Relaxed point defects in SrN8Hf8C2 (P21/m)

Each is one defect in a periodic cell, named by the atoms that it adds and removes. Nearby atoms may have rearranged, and its site needn't be the most stable one. Unless it was free, the lattice is the bulk crystal's, which may come from another functional.

One interstitial He atom (C4HeHf16N16Sr2), relaxed in r2SCAN with the lattice free:
39
Lattice="5.602 -0.0037 0.1678 -0.0067 6.4528 0.3678 -1.4445 0.8071 14.1721" pbc="T T T"
Sr 4.201 1.21 0.195
He 1.392 2.472 0.183
Sr 1.396 5.232 0.34
N 0.331 0.664 2.025
N 3.187 2.278 2.292
N 0.383 3.928 2.301
N 3.126 5.553 2.384
Hf 2.178 0.633 3.088
Hf 5.023 2.259 3.292
Hf 2.222 3.838 3.296
Hf 4.973 5.466 3.443
N 4.023 0.539 4.577
N 1.223 2.158 4.574
N 4.02 3.781 4.752
N 1.216 5.399 4.771
Hf 0.249 0.47 5.814
Hf 3.052 2.082 5.997
Hf 0.253 3.704 6.007
Hf 3.049 5.313 6.176
C -0.723 2.012 7.176
C 2.075 3.625 7.354
C 4.874 5.238 7.531
C 2.072 6.851 7.538
Hf 1.102 1.937 8.531
Hf 3.898 3.546 8.7
Hf 1.099 5.168 8.711
Hf 3.901 6.779 8.893
N 2.936 1.85 9.936
N 0.131 3.47 9.956
N 2.929 5.092 10.133
N 0.128 6.71 10.13
Hf -0.823 1.783 11.26
Hf 1.93 3.412 11.411
Hf -0.873 4.991 11.417
Hf 1.974 6.616 11.622
N 1.024 1.697 12.32
N 3.767 3.321 12.405
N 0.965 4.972 12.416
N 3.821 6.586 12.687
